Relaxed crystal structures

TiSi2 (Cmcm), relaxed in PBE:
{"group": "Cmcm", "cell": {"a": 3.546, "b": 13.56, "c": 3.581}, "sites": [["Ti", "4c", 0, 0.1032, 0.25], ["Si", "4c", 0, 0.4409, 0.25], ["Si", "4c", 0, 0.7503, 0.25]]}

VSiB (Cmcm), relaxed in r2SCAN:
{"group": "Cmcm", "cell": {"a": 3.099, "b": 12.652, "c": 3.042}, "sites": [["V", "4c", 0, 0.0963, 0.25], ["B", "4c", 0, 0.4661, 0.25], ["Si", "4c", 0, 0.2989, 0.25]]}

RuBeSi (Cmcm), relaxed in r2SCAN:
{"group": "Cmcm", "cell": {"a": 4.141, "b": 7.675, "c": 4.229}, "sites": [["Ru", "4c", 0, 0.2471, 0.25], ["Be", "4c", 0, 0.578, 0.25], ["Si", "4c", 0, 0.9118, 0.25]]}

VSiB (Cmcm), relaxed in PBE:
{"group": "Cmcm", "cell": {"a": 3.118, "b": 12.727, "c": 3.058}, "sites": [["V", "4c", 0, 0.096, 0.25], ["B", "4c", 0, 0.4665, 0.25], ["Si", "4c", 0, 0.2992, 0.25]]}

TaSiB (Cmcm), relaxed in r2SCAN:
{"group": "Cmcm", "cell": {"a": 3.269, "b": 13.433, "c": 3.168}, "sites": [["Ta", "4c", 0, 0.0981, 0.25], ["B", "4c", 0, 0.4666, 0.25], ["Si", "4c", 0, 0.2974, 0.25]]}

VSiB (I41/amd), relaxed in r2SCAN:
{"group": "I4_1/amd", "origin": 2, "cell": {"a": 3.069, "c": 25.299}, "sites": [["V", "8e", 0, 0.25, 0.5482], ["B", "8e", 0, 0.25, 0.0169], ["Si", "8e", 0, 0.25, 0.1005]]}

VSiB (Pmmm), relaxed in r2SCAN:
{"group": "Pmmm", "cell": {"a": 3.095, "b": 3.039, "c": 12.752}, "sites": [["V", "1a", 0, 0, 0], ["V", "2r", 0, 0.5, 0.1947], ["V", "1d", 0.5, 0, 0.5], ["B", "2t", 0.5, 0.5, 0.0679], ["B", "2s", 0.5, 0, 0.1356], ["Si", "2s", 0.5, 0, 0.3014], ["Si", "2r", 0, 0.5, 0.4016]]}
